Relaxed structures from a DFT study of As on Se's site in Ge4Se3S (P-1)

They can include metastable forms and reference structures, such as a clean host or a free molecule. Learned potentials proposed many of the starting structures, and made any amorphous part.

A periodic cell (AsGe32S8Se23, charge -1), relaxed in r2SCAN+rVV10:
64
Lattice="-11.7588 0.0165 -0.0215 3.5389 -2.9523 -10.8487 -3.7098 -11.5476 0.0072" pbc="T T T"
Ge -5.864 -13.468 -9.508
Ge -3.427 -10.58 -9.465
Ge -1.084 -7.686 -9.512
Ge -6.958 -7.645 -9.543
Ge -4.561 -4.769 -9.484
Ge -11.711 -13.46 -9.427
Ge -9.293 -10.567 -9.445
Ge 1.36 -4.834 -9.444
Se -2.474 -13.84 -9.261
Se -8.362 -13.801 -9.194
Se -5.936 -10.936 -9.226
Se -0.057 -10.928 -9.237
Se -3.578 -8.057 -9.216
Se -9.454 -8.029 -9.238
Se -1.167 -5.161 -9.216
Se -7.061 -5.132 -9.197
S -2.953 -10.978 -7.093
S -8.863 -10.905 -7.068
S -4.079 -5.15 -7.09
S -9.981 -5.144 -7.078
Se -6.522 -8.004 -7.041
Se -0.641 -8.025 -7.01
Se -1.695 -2.241 -7.016
As -7.618 -2.198 -6.939
Ge -2.882 -13.388 -6.79
Ge -12.337 -10.563 -6.793
Ge -8.839 -13.336 -6.681
Ge -6.484 -10.54 -6.735
Ge -4.016 -7.556 -6.707
Ge -9.891 -7.544 -6.731
Ge -1.695 -4.781 -6.725
Ge -7.583 -4.71 -6.688
Ge -8.809 -1.315 -4.658
Ge -10.219 -9.748 -4.155
Ge -7.919 -6.91 -4.171
Ge -11.31 -3.983 -4.171
Ge -6.826 -12.659 -4.144
Ge -4.35 -9.746 -4.125
Ge -2.049 -6.965 -4.123
Ge -5.447 -3.925 -4.139
Se -10.108 -12.286 -3.874
Se -5.403 -6.473 -3.858
S -8.914 -3.664 -3.888
Se -4.303 -12.266 -3.809
S -1.983 -9.351 -3.761
S -7.841 -9.335 -3.81
Se -11.289 -6.523 -3.845
S -3.069 -3.535 -3.803
Se -9.415 -0.694 -1.755
Se -10.736 -9.384 -1.659
Se -11.826 -3.581 -1.675
Se -4.886 -9.335 -1.647
Se -8.352 -6.442 -1.649
Se -2.479 -6.435 -1.635
Se -5.988 -3.566 -1.648
Se -3.579 -0.652 -1.63
Ge -8.515 -3.884 -1.494
Ge -13.262 -9.78 -1.39
Ge -7.409 -9.671 -1.432
Ge -4.978 -6.814 -1.352
Ge -2.59 -3.901 -1.437
Ge -6.089 -1.03 -1.355
Ge -10.837 -6.86 -1.336
Ge -0.089 -1.051 -1.305

A periodic cell (AsGe72S18Se53, atomic moments summing to 0.7 μB), relaxed in r2SCAN+rVV10:
144
Lattice="7.2487 8.5952 -10.8559 7.1351 8.7137 10.8612 10.3895 -8.62 10.8881" pbc="T T T"
S 5.479 6.383 -7.069
Ge 7.844 6.865 -6.683
Ge 10.249 9.725 -6.709
Ge 7.541 4.651 -4.151
Ge 10.021 7.602 -4.173
Se 10.064 5.054 -3.857
S 12.397 7.985 -3.809
Se 4.689 2.183 -1.651
Se 10.563 2.178 -1.651
Se 9.472 7.957 -1.683
Se 11.882 10.857 -1.655
Se 7.098 5.104 -1.648
Se 12.972 5.091 -1.636
Ge 2.159 1.859 -1.414
Ge 8.036 1.852 -1.435
Ge 13.916 1.851 -1.429
Ge 4.6 4.72 -1.354
Ge 10.465 4.713 -1.358
Ge 6.949 7.643 -1.445
Ge 12.841 7.633 -1.438
Ge 9.379 10.486 -1.35
Ge 11.756 13.393 -1.43
Ge 6.053 1.037 1.353
Ge 11.966 1.022 1.373
Ge 17.856 0.999 1.446
Ge 8.502 3.893 1.433
Ge 10.871 6.806 1.351
Ge 16.759 6.781 1.374
Ge 13.305 9.67 1.44
Ge 15.663 12.593 1.361
Ge 14.398 3.873 1.452
Se 9.454 0.665 1.624
Se 15.329 0.652 1.643
Se 8.364 6.434 1.624
Se 14.251 6.409 1.649
Se 10.777 9.343 1.647
Se 16.646 9.323 1.65
Se 13.155 12.208 1.638
Se 3.558 0.679 1.668
Se 5.976 3.574 1.654
Se 11.872 3.558 1.663
Se 17.733 3.551 1.652
Se 15.551 15.118 1.704
S 4.139 -2.232 3.793
S 10.013 -2.234 3.794
Se 6.499 0.704 3.839
S 8.947 3.53 3.795
S 14.849 3.495 3.819
S 3.041 3.564 3.791
Se 5.393 6.476 3.843
Se 11.274 6.463 3.848
S 7.856 9.308 3.778
S 13.735 9.292 3.8
Se 10.183 12.245 3.841
Se 16.066 12.215 3.843
Se 12.357 0.691 3.867
As 18.154 0.751 3.937
Se 17.154 6.444 3.864
Ge 12.391 -1.854 4.147
Ge 6.516 -1.846 4.132
Ge 9.015 1.096 4.111
Ge 14.912 1.074 4.132
Ge 5.41 3.921 4.13
Ge 11.32 3.91 4.139
Ge 17.226 3.858 4.139
Ge 7.917 6.883 4.107
Ge 13.798 6.869 4.129
Ge 10.233 9.692 4.124
Ge 16.123 9.67 4.129
Ge 12.703 12.685 4.117
Ge 16.904 1.759 6.594
Ge 6.171 -3.959 6.731
Ge 8.658 -0.992 6.715
Ge 14.527 -1.011 6.733
Ge 5.082 1.812 6.696
Ge 10.971 1.817 6.732
Ge 7.564 4.781 6.724
Ge 13.454 4.759 6.727
Ge 19.334 4.766 6.736
Ge 9.883 7.588 6.744
Ge 15.76 7.579 6.745
Ge 12.364 10.547 6.724
Ge 18.235 10.537 6.729
Ge 12.052 -3.976 6.753
Se 14.569 -3.565 7.038
Se 8.698 -3.548 7.008
Se 7.61 2.232 7.003
Se 13.476 2.216 7.031
Se 19.394 2.215 7.038
Se 12.402 7.995 7.013
Se 18.287 7.986 7.028
S 16.906 -0.651 7.072
S 11.033 -0.613 7.069
S 21.712 5.15 7.092
S 9.942 5.164 7.064
S 15.823 5.166 7.077
S 14.737 10.926 7.057
S 20.616 10.92 7.067
Se 9.189 -6.418 9.198
Se 11.606 -3.512 9.233
Se 14.001 -0.662 9.215
Se 8.117 -0.64 9.197
Se 16.418 2.232 9.17
Se 10.523 2.255 9.219
Se 7.032 5.129 9.21
Se 12.91 5.11 9.21
Se 18.793 5.101 9.219
Se 9.443 8.034 9.239
Se 15.318 8.025 9.233
Se 21.194 8.021 9.238
Ge 11.473 -0.973 9.434
Ge 16.269 4.747 9.433
Ge 10.386 4.789 9.43
Ge 9.098 -3.886 9.505
Ge 8.018 1.894 9.499
Ge 13.938 1.876 9.513
Ge 12.817 7.646 9.51
Ge 18.693 7.637 9.524
Ge 6.937 7.672 9.523
Ge 15.371 -1.804 12.233
Ge 14.279 3.985 12.203
Ge 20.164 3.971 12.23
Ge 13.002 -4.711 12.305
Ge 11.92 1.063 12.288
Ge 17.797 1.062 12.295
Ge 16.718 6.839 12.286
Ge 22.59 6.834 12.31
Ge 10.813 6.863 12.297
Se 12.865 -2.168 12.495
Se 15.275 0.734 12.511
Se 11.775 3.604 12.483
Se 17.659 3.599 12.496
Se 14.193 6.519 12.511
Se 20.063 6.505 12.525
S 12.353 0.704 14.656
Se 14.688 3.641 14.703
Ge 12.415 -1.727 14.984
Ge 14.73 1.091 14.996
Ge 11.333 4.052 14.97
Ge 17.209 4.056 14.986
Ge 14.404 -1.023 17.611
Ge 16.877 1.933 17.592
Se 16.925 -0.614 17.905
S 19.248 2.315 17.959

A periodic cell (AsGe72S18Se53, charge -1), relaxed in r2SCAN+rVV10:
144
Lattice="7.2487 8.5952 -10.8559 7.1351 8.7137 10.8612 10.3895 -8.62 10.8881" pbc="T T T"
S 5.461 6.394 -7.049
Ge 7.853 6.848 -6.662
Ge 10.273 9.744 -6.671
Ge 7.55 4.632 -4.131
Ge 10.025 7.595 -4.133
Se 9.076 10.821 -3.861
Se 10.08 5.041 -3.842
S 12.411 7.979 -3.796
Se 4.703 2.167 -1.621
Se 10.58 2.164 -1.621
Se 7.125 5.076 -1.621
Se 12.997 5.072 -1.619
Se 9.489 7.948 -1.637
Se 11.92 10.842 -1.617
Ge 6.961 7.633 -1.455
Ge 2.173 1.844 -1.399
Ge 8.049 1.836 -1.417
Ge 13.935 1.835 -1.411
Ge 12.848 7.621 -1.427
Ge 11.776 13.381 -1.414
Ge 4.62 4.704 -1.339
Ge 10.485 4.699 -1.341
Ge 9.397 10.481 -1.346
Ge 6.042 1.047 1.374
Ge 11.954 1.032 1.387
Ge 8.498 3.912 1.45
Ge 10.86 6.824 1.363
Ge 16.754 6.805 1.391
Ge 13.3 9.693 1.448
Ge 15.656 12.62 1.384
Ge 17.838 1.024 1.505
Ge 14.394 3.897 1.453
Se 9.437 0.68 1.648
Se 15.299 0.67 1.628
Se 17.737 3.582 1.644
Se 8.348 6.459 1.638
Se 10.771 9.359 1.647
Se 13.142 12.235 1.647
Se 3.537 0.703 1.676
Se 5.973 3.587 1.652
Se 11.868 3.571 1.663
Se 14.239 6.441 1.66
Se 16.655 9.343 1.657
Se 15.545 15.142 1.692
S 4.133 -2.212 3.826
S 10.011 -2.229 3.819
S 8.94 3.548 3.817
S 14.848 3.514 3.816
S 3.038 3.596 3.813
S 7.847 9.331 3.791
S 13.735 9.322 3.817
Se 6.485 0.718 3.87
Se 12.357 0.697 3.886
Se 5.388 6.5 3.854
Se 11.267 6.487 3.867
Se 17.156 6.467 3.89
Se 16.058 12.239 3.88
Se 10.169 12.259 3.853
As 18.166 0.745 3.987
Ge 12.4 -1.852 4.149
Ge 6.518 -1.832 4.146
Ge 9.006 1.115 4.139
Ge 14.917 1.09 4.106
Ge 5.415 3.942 4.136
Ge 11.323 3.932 4.149
Ge 17.234 3.885 4.119
Ge 7.912 6.911 4.129
Ge 13.796 6.902 4.15
Ge 10.229 9.709 4.134
Ge 16.129 9.695 4.146
Ge 12.692 12.701 4.135
Ge 18.58 12.673 4.148
Ge 17.006 1.672 6.441
Ge 6.188 -3.975 6.743
Ge 8.664 -1.001 6.749
Ge 14.551 -1.034 6.749
Ge 5.101 1.811 6.72
Ge 7.578 4.768 6.748
Ge 12.373 10.534 6.75
Ge 12.068 -3.994 6.765
Ge 10.997 1.81 6.759
Ge 13.463 4.748 6.757
Ge 19.355 4.748 6.759
Ge 9.899 7.577 6.757
Ge 15.77 7.554 6.763
Ge 18.245 10.522 6.753
Se 8.716 -3.558 7.024
Se 14.59 -3.588 7.042
S 16.946 -0.716 7.049
Se 7.643 2.22 7.021
Se 13.513 2.205 7.038
Se 12.425 7.981 7.025
Se 18.303 7.972 7.033
S 11.05 -0.623 7.08
S 15.838 5.144 7.085
S 21.739 5.14 7.099
S 9.964 5.154 7.077
S 14.755 10.907 7.076
S 20.632 10.909 7.079
Se 9.21 -6.435 9.238
Se 8.127 -0.654 9.237
Se 14.027 -0.676 9.24
Se 16.456 2.21 9.151
Se 7.052 5.119 9.24
Se 12.921 5.111 9.247
Se 18.814 5.091 9.247
Se 11.631 -3.535 9.253
Se 10.552 2.242 9.255
Se 9.465 8.017 9.254
Se 15.343 8.007 9.256
Se 21.222 8.004 9.255
Ge 11.498 -0.988 9.445
Ge 9.119 -3.902 9.529
Ge 8.041 1.886 9.523
Ge 13.992 1.867 9.534
Ge 16.289 4.705 9.45
Ge 10.398 4.783 9.451
Ge 12.831 7.642 9.531
Ge 18.713 7.624 9.535
Ge 6.956 7.658 9.543
Ge 15.368 -1.782 12.238
Ge 14.276 3.995 12.223
Ge 20.151 3.981 12.235
Ge 13.014 -4.69 12.332
Ge 11.929 1.086 12.306
Ge 17.795 1.083 12.296
Ge 16.712 6.85 12.308
Ge 22.587 6.84 12.331
Ge 10.808 6.885 12.319
Se 12.858 -2.138 12.51
Se 15.277 0.753 12.514
Se 11.767 3.63 12.51
Se 17.641 3.621 12.51
Se 14.186 6.527 12.516
Se 20.054 6.512 12.517
S 12.364 0.724 14.68
Se 14.689 3.65 14.731
Ge 12.428 -1.705 15.007
Ge 14.75 1.1 15.006
Ge 17.214 4.062 15.007
Ge 14.423 -1.036 17.621
Ge 16.884 1.924 17.619
Se 16.945 -0.624 17.911
S 19.265 2.299 17.965

A periodic cell (AsGe72S18Se53, charge +1), relaxed in r2SCAN+rVV10:
144
Lattice="7.2487 8.5952 -10.8559 7.1351 8.7137 10.8612 10.3895 -8.62 10.8881" pbc="T T T"
As 8.321 9.233 -7.503
S 5.576 6.443 -7.104
Ge 8.01 6.742 -6.82
Ge 10.204 10.073 -6.005
Ge 7.524 4.642 -4.121
Ge 13.416 4.632 -4.117
Ge 10.04 7.596 -4.096
Ge 12.388 10.409 -4.04
Se 10.065 5.055 -3.847
S 12.417 7.987 -3.76
Se 4.669 2.176 -1.596
Se 10.547 2.181 -1.619
Se 7.095 5.096 -1.628
Se 12.981 5.073 -1.619
Se 9.49 7.949 -1.628
Se 11.911 10.862 -1.574
Ge 2.136 1.861 -1.462
Ge 6.94 7.64 -1.468
Ge 8.023 1.843 -1.413
Ge 13.896 1.856 -1.428
Ge 4.584 4.717 -1.353
Ge 12.867 7.614 -1.39
Ge 11.755 13.426 -1.41
Ge 10.467 4.714 -1.343
Ge 9.435 10.455 -1.3
Ge 17.67 1.171 1.069
Ge 11.863 1.07 1.355
Ge 14.319 3.919 1.425
Ge 10.846 6.813 1.366
Ge 16.727 6.792 1.366
Ge 15.666 12.45 1.362
Ge 8.466 3.886 1.472
Ge 13.271 9.671 1.455
Se 15.238 0.696 1.599
Ge 5.758 1.068 1.593
Se 17.684 3.649 1.575
Se 8.332 6.437 1.625
Se 14.21 6.451 1.644
Se 10.744 9.352 1.646
Se 13.14 12.214 1.634
Se 15.592 14.964 1.584
Se 9.347 0.692 1.663
Se 5.899 3.572 1.705
Se 11.787 3.597 1.654
Se 16.64 9.314 1.668
Se 3.139 0.558 1.84
S 4.12 -2.274 3.807
S 10.03 -2.219 3.822
S 8.894 3.565 3.837
S 14.78 3.559 3.793
S 7.841 9.344 3.784
S 13.707 9.319 3.823
Se 10.183 12.287 3.845
Se 12.347 0.715 3.857
Se 17.141 6.423 3.873
Se 11.245 6.492 3.868
Se 16.053 12.193 3.869
Se 6.391 0.703 3.974
Ge 12.416 -1.845 4.137
Ge 14.872 1.141 4.076
Ge 17.182 3.869 4.06
Ge 7.915 6.921 4.111
Ge 13.771 6.898 4.144
Ge 10.225 9.729 4.133
Ge 18.58 12.61 4.136
Ge 12.718 12.722 4.113
Ge 6.493 -1.881 4.153
Ge 8.943 1.138 4.163
Ge 11.293 3.943 4.156
Ge 5.418 4.019 4.205
Ge 16.097 9.657 4.158
Ge 12.06 -3.978 6.735
Ge 8.649 -1.003 6.73
Ge 14.524 -1.028 6.727
Ge 10.983 1.779 6.74
Ge 7.567 4.787 6.739
Ge 13.46 4.753 6.736
Ge 9.89 7.59 6.741
Ge 15.779 7.561 6.746
Ge 18.214 10.544 6.749
Ge 16.737 1.804 6.783
Ge 19.31 4.886 6.762
Ge 12.336 10.552 6.766
Se 8.697 -3.553 7.002
Se 14.589 -3.575 7.028
S 16.919 -0.615 7.039
Se 7.651 2.227 7.029
Se 13.518 2.195 7.005
Se 19.292 2.288 7.035
Se 12.414 7.996 7.008
Se 18.296 7.994 7.033
S 11.038 -0.638 7.06
S 15.846 5.124 7.063
S 9.949 5.157 7.065
S 21.7 5.16 7.105
S 14.721 10.929 7.089
S 20.597 10.918 7.067
Se 9.171 -6.413 9.195
Se 11.619 -3.538 9.226
Se 8.14 -0.662 9.227
Se 14.014 -0.675 9.222
Se 10.561 2.238 9.234
Se 7.028 5.134 9.224
Se 12.917 5.107 9.222
Se 9.451 8.037 9.231
Se 15.333 8.016 9.236
Se 21.213 8.029 9.25
Se 16.42 2.24 9.269
Se 18.791 5.115 9.251
Ge 11.483 -0.997 9.429
Ge 10.394 4.782 9.428
Ge 16.256 4.794 9.434
Ge 9.1 -3.88 9.499
Ge 8.059 1.867 9.54
Ge 13.903 1.857 9.515
Ge 12.816 7.646 9.507
Ge 6.943 7.672 9.501
Ge 18.701 7.654 9.54
Ge 15.368 -1.775 12.231
Ge 14.268 4.004 12.219
Ge 20.156 3.988 12.24
Ge 11.909 1.062 12.297
Ge 17.786 1.081 12.309
Ge 10.812 6.809 12.304
Ge 16.694 6.864 12.325
Ge 22.598 6.856 12.294
Ge 13.001 -4.712 12.376
Se 12.86 -2.163 12.5
Se 15.26 0.76 12.507
Se 11.756 3.613 12.495
Se 17.639 3.623 12.502
Se 14.175 6.541 12.525
Se 20.076 6.522 12.508
Se 15.774 -2.082 14.739
S 12.339 0.714 14.666
Se 14.675 3.662 14.718
S 13.413 -4.894 14.803
Ge 12.418 -1.716 14.995
Ge 14.721 1.107 15
Ge 17.209 4.067 14.994
Ge 14.406 -1.006 17.618
Ge 16.876 1.927 17.561
Se 16.933 -0.616 17.888
S 19.248 2.304 17.91

A periodic cell (AsGe72S18Se53, charge -1), relaxed in r2SCAN+rVV10:
144
Lattice="7.2487 8.5952 -10.8559 7.1351 8.7137 10.8612 10.3895 -8.62 10.8881" pbc="T T T"
S 5.478 6.381 -7.057
As 7.841 9.318 -6.911
Ge 7.874 6.798 -6.671
Ge 10.33 9.728 -6.677
Ge 7.548 4.628 -4.12
Ge 10.034 7.586 -4.132
Se 9.096 10.811 -3.878
Se 10.075 5.035 -3.844
S 12.414 7.971 -3.796
Se 4.709 2.159 -1.635
Se 10.584 2.158 -1.632
Se 7.115 5.08 -1.614
Se 12.993 5.071 -1.615
Se 9.492 7.946 -1.649
Se 11.914 10.847 -1.614
Ge 6.958 7.636 -1.486
Ge 2.18 1.837 -1.405
Ge 8.052 1.831 -1.424
Ge 13.934 1.827 -1.417
Ge 10.485 4.693 -1.352
Ge 12.855 7.615 -1.432
Ge 9.39 10.481 -1.371
Ge 11.779 13.379 -1.423
Ge 4.621 4.699 -1.346
Ge 6.056 1.036 1.37
Ge 11.959 1.025 1.38
Ge 8.501 3.9 1.444
Ge 14.388 3.892 1.437
Ge 10.865 6.812 1.36
Ge 16.757 6.792 1.384
Ge 13.301 9.677 1.443
Ge 15.664 12.597 1.37
Ge 17.839 1.015 1.511
Se 9.452 0.665 1.633
Se 15.314 0.653 1.629
Se 8.361 6.441 1.63
Se 14.248 6.425 1.645
Se 13.154 12.214 1.639
Se 3.555 0.683 1.672
Se 5.974 3.575 1.657
Se 11.866 3.563 1.664
Se 17.735 3.566 1.655
Se 10.772 9.346 1.65
Se 16.654 9.326 1.665
Se 15.554 15.123 1.691
S 4.14 -2.224 3.81
S 10.018 -2.238 3.818
S 8.945 3.535 3.81
S 14.837 3.516 3.8
S 3.051 3.58 3.803
Se 5.392 6.494 3.844
S 7.851 9.32 3.773
S 13.739 9.312 3.812
Se 10.179 12.251 3.842
Se 6.493 0.706 3.864
Se 12.363 0.69 3.879
Se 11.277 6.475 3.858
Se 17.163 6.457 3.881
Se 16.072 12.231 3.862
Ge 6.524 -1.846 4.146
Ge 9.013 1.103 4.126
Ge 14.898 1.093 4.097
Ge 5.422 3.937 4.136
Ge 11.324 3.922 4.147
Ge 17.216 3.895 4.116
Ge 7.917 6.901 4.117
Ge 13.802 6.889 4.136
Ge 10.227 9.699 4.128
Ge 16.128 9.686 4.148
Ge 12.702 12.684 4.124
Ge 12.402 -1.863 4.152
Ge 17.07 1.611 6.258
Ge 6.186 -3.978 6.748
Ge 8.681 -1.008 6.746
Ge 14.565 -1.048 6.739
Ge 5.095 1.805 6.73
Ge 13.466 4.74 6.744
Ge 7.588 4.754 6.739
Ge 12.382 10.519 6.743
Ge 18.249 10.508 6.748
Ge 12.068 -3.997 6.768
Ge 11.004 1.806 6.754
Ge 19.361 4.734 6.751
Ge 15.762 7.546 6.765
Ge 9.9 7.567 6.757
Se 8.711 -3.565 7.024
Se 14.589 -3.606 7.039
S 16.955 -0.75 7.018
Se 7.635 2.208 7.021
Se 13.51 2.198 7.045
Se 12.424 7.966 7.025
Se 18.294 7.955 7.037
S 11.062 -0.628 7.08
S 9.97 5.143 7.074
S 15.832 5.139 7.091
S 21.743 5.135 7.094
S 14.758 10.901 7.072
S 20.632 10.904 7.078
Se 16.46 2.204 9.138
Se 9.211 -6.441 9.231
Se 8.135 -0.661 9.226
Se 14.049 -0.685 9.225
Se 10.55 2.239 9.247
Se 7.057 5.117 9.222
Se 12.934 5.098 9.236
Se 18.824 5.074 9.232
Se 11.631 -3.535 9.255
Se 9.467 8.015 9.252
Se 15.337 8.008 9.258
Se 21.216 8.001 9.258
Ge 11.518 -0.989 9.441
Ge 10.408 4.775 9.445
Ge 9.122 -3.905 9.521
Ge 8.043 1.882 9.513
Ge 14.009 1.866 9.539
Ge 16.292 4.681 9.461
Ge 12.835 7.632 9.528
Ge 18.709 7.608 9.53
Ge 6.961 7.652 9.53
Ge 15.372 -1.793 12.233
Ge 14.284 3.98 12.219
Ge 20.157 3.969 12.231
Ge 13.021 -4.708 12.327
Ge 11.929 1.069 12.307
Ge 17.784 1.078 12.278
Ge 16.717 6.838 12.306
Ge 22.599 6.821 12.328
Ge 10.821 6.868 12.306
Se 12.868 -2.162 12.505
Se 15.267 0.745 12.525
Se 11.78 3.609 12.502
Se 17.649 3.61 12.507
Se 14.189 6.516 12.522
Se 20.064 6.503 12.526
S 12.368 0.711 14.68
Se 14.697 3.645 14.725
Ge 12.435 -1.716 15
Ge 14.75 1.096 15.012
Ge 11.342 4.063 14.995
Ge 17.219 4.052 15.004
Ge 14.415 -1.043 17.625
Ge 16.887 1.913 17.616
Se 16.936 -0.638 17.91
S 19.266 2.296 17.967

A periodic cell (AsGe32S8Se23, charge +1), relaxed in r2SCAN+rVV10:
64
Lattice="-11.7588 0.0165 -0.0215 3.5389 -2.9523 -10.8487 -3.7098 -11.5476 0.0072" pbc="T T T"
Ge -5.964 -13.421 -9.47
Ge -3.491 -10.566 -9.465
Ge -1.101 -7.696 -9.499
Ge -7 -7.575 -9.484
Se -2.524 -13.822 -9.382
Ge -11.77 -13.431 -9.372
Se -0.097 -10.913 -9.352
Ge -9.32 -10.539 -9.42
Ge 1.344 -4.833 -9.435
Ge -4.613 -4.727 -9.408
Se -1.179 -5.16 -9.254
Se -6.006 -10.889 -9.171
Se -9.495 -7.996 -9.235
Se -3.607 -8.039 -9.223
Se -8.459 -13.758 -9.113
Se -7.105 -5.058 -9.107
S -2.959 -10.99 -7.095
S -10.056 -5.096 -7.054
S -8.946 -10.829 -7.023
Se -0.673 -8.032 -6.997
Se -6.562 -7.946 -6.99
S -4.088 -5.136 -7.046
Se -1.727 -2.238 -7.002
Ge -2.88 -13.397 -6.901
Ge -0.574 -10.624 -6.865
As -7.814 -2.077 -6.896
Ge -1.7 -4.785 -6.752
Ge -6.548 -10.476 -6.677
Ge -9.942 -7.526 -6.718
Ge -4.035 -7.545 -6.718
Ge -8.997 -13.221 -6.584
Ge -7.718 -4.626 -6.583
Ge -4.293 -9.764 -4.191
Ge -8.93 -1.198 -4.177
Ge -3.069 -1.162 -4.174
Ge -10.254 -9.685 -4.1
Ge -2.005 -6.969 -4.147
Ge -7.924 -6.882 -4.132
Ge -11.318 -3.954 -4.116
Ge -5.426 -3.93 -4.14
Se -4.234 -12.31 -3.868
Se -5.397 -6.469 -3.879
Se -10.156 -12.252 -3.831
S -1.918 -9.389 -3.789
S -7.871 -9.315 -3.825
Se -11.253 -6.505 -3.839
S -8.914 -3.596 -3.785
S -3.029 -3.566 -3.826
Se -4.875 -9.35 -1.723
Se -2.456 -6.455 -1.66
Se -3.51 -0.682 -1.663
Se -10.757 -9.35 -1.594
Se -8.33 -6.458 -1.6
Se -11.824 -3.563 -1.621
Se -5.942 -3.585 -1.637
Se -9.393 -0.691 -1.619
Ge -7.383 -9.683 -1.465
Ge -13.281 -9.715 -1.421
Ge -4.959 -6.826 -1.387
Ge -8.463 -3.917 -1.403
Ge -2.594 -3.917 -1.445
Ge -0.125 -1.038 -1.356
Ge -10.839 -6.817 -1.323
Ge -6.003 -1.054 -1.33

A periodic cell (AsGe72S18Se53, atomic moments summing to 0.7 μB), relaxed in r2SCAN+rVV10:
144
Lattice="7.2487 8.5952 -10.8559 7.1351 8.7137 10.8612 10.3895 -8.62 10.8881" pbc="T T T"
S 5.462 6.401 -7.071
Ge 7.836 6.88 -6.657
Ge 10.242 9.745 -6.677
Ge 10.012 7.607 -4.154
Ge 7.538 4.647 -4.135
Ge 13.411 4.642 -4.12
Ge 12.328 10.414 -4.134
Se 10.06 5.056 -3.846
S 12.391 7.988 -3.799
Se 9.481 7.956 -1.657
Se 4.684 2.182 -1.633
Se 10.565 2.18 -1.639
Se 7.099 5.095 -1.629
Se 12.973 5.092 -1.625
Se 11.89 10.862 -1.625
Ge 8.041 1.85 -1.421
Ge 2.156 1.855 -1.402
Ge 13.911 1.862 -1.433
Ge 6.957 7.631 -1.427
Ge 12.838 7.632 -1.432
Ge 11.758 13.398 -1.415
Ge 4.597 4.718 -1.344
Ge 10.468 4.714 -1.349
Ge 9.389 10.485 -1.343
Ge 6.038 1.047 1.369
Ge 11.948 1.034 1.374
Ge 17.827 1.019 1.421
Ge 8.493 3.901 1.448
Ge 10.861 6.818 1.365
Ge 16.75 6.801 1.384
Ge 13.292 9.685 1.448
Ge 15.657 12.611 1.377
Ge 14.387 3.888 1.451
Se 9.437 0.67 1.636
Se 15.314 0.653 1.605
Se 17.733 3.565 1.618
Se 8.355 6.443 1.633
Se 13.148 12.222 1.645
Se 3.544 0.688 1.688
Se 5.967 3.585 1.666
Se 11.864 3.572 1.67
Se 14.242 6.422 1.652
Se 16.64 9.346 1.66
Se 10.764 9.353 1.656
Se 15.547 15.137 1.724
S 4.131 -2.217 3.811
S 10.007 -2.223 3.8
S 8.938 3.543 3.811
S 14.868 3.485 3.816
S 3.028 3.59 3.795
Se 5.387 6.493 3.849
S 7.847 9.323 3.79
S 13.73 9.316 3.812
Se 10.177 12.258 3.844
Se 6.476 0.718 3.859
Se 12.376 0.692 3.862
As 18.154 0.763 3.892
Se 17.162 6.436 3.866
Se 11.271 6.479 3.861
Se 16.06 12.245 3.865
Ge 6.506 -1.831 4.148
Ge 12.392 -1.847 4.144
Ge 8.998 1.11 4.126
Ge 14.947 1.069 4.102
Ge 17.245 3.833 4.112
Ge 5.398 3.936 4.144
Ge 7.909 6.897 4.118
Ge 13.794 6.893 4.139
Ge 10.227 9.706 4.137
Ge 16.119 9.695 4.144
Ge 12.695 12.705 4.128
Ge 18.576 12.665 4.136
Ge 11.315 3.925 4.153
Ge 8.648 -0.985 6.726
Ge 14.532 -1.008 6.736
Ge 10.975 1.811 6.746
Ge 16.861 1.793 6.708
Ge 7.562 4.783 6.737
Ge 13.456 4.757 6.736
Ge 19.326 4.762 6.744
Ge 9.888 7.582 6.75
Ge 12.361 10.544 6.737
Ge 18.223 10.538 6.736
Ge 12.059 -3.979 6.754
Ge 15.765 7.566 6.752
Se 14.579 -3.56 7.045
Se 8.688 -3.539 7.009
Se 7.609 2.236 7.022
Se 13.496 2.212 7.025
Se 19.374 2.208 7.046
Se 12.408 7.991 7.028
Se 18.284 7.985 7.033
S 11.03 -0.614 7.073
S 16.91 -0.628 7.09
S 15.83 5.142 7.075
S 21.706 5.139 7.102
S 9.944 5.157 7.076
S 14.735 10.923 7.074
S 20.602 10.926 7.063
Se 9.181 -6.412 9.207
Se 11.602 -3.519 9.237
Se 13.998 -0.663 9.22
Se 8.114 -0.64 9.212
Se 16.417 2.243 9.226
Se 10.53 2.259 9.239
Se 7.035 5.139 9.23
Se 12.918 5.114 9.224
Se 18.796 5.11 9.228
Se 9.446 8.034 9.248
Se 15.322 8.022 9.245
Se 21.2 8.033 9.244
Ge 11.471 -0.979 9.438
Ge 10.391 4.795 9.444
Ge 16.269 4.774 9.44
Ge 9.092 -3.882 9.504
Ge 8.023 1.894 9.518
Ge 13.917 1.874 9.52
Ge 12.818 7.648 9.527
Ge 18.699 7.645 9.529
Ge 6.942 7.678 9.538
Ge 15.37 -1.787 12.239
Ge 14.268 3.999 12.22
Ge 20.153 3.973 12.233
Ge 13.011 -4.698 12.311
Ge 11.915 1.083 12.299
Ge 17.789 1.07 12.307
Ge 16.698 6.845 12.294
Ge 22.583 6.827 12.309
Ge 10.807 6.876 12.315
Se 12.866 -2.154 12.49
Se 15.267 0.748 12.522
Se 11.765 3.625 12.501
Se 17.648 3.606 12.504
Se 14.171 6.533 12.524
Se 20.055 6.507 12.516
S 12.348 0.719 14.667
Se 14.684 3.653 14.717
Ge 12.416 -1.716 14.983
Ge 14.726 1.101 15.009
Ge 17.206 4.067 14.996
Ge 14.403 -1.032 17.617
Ge 16.874 1.931 17.592
Se 16.919 -0.614 17.919
S 19.246 2.314 17.969
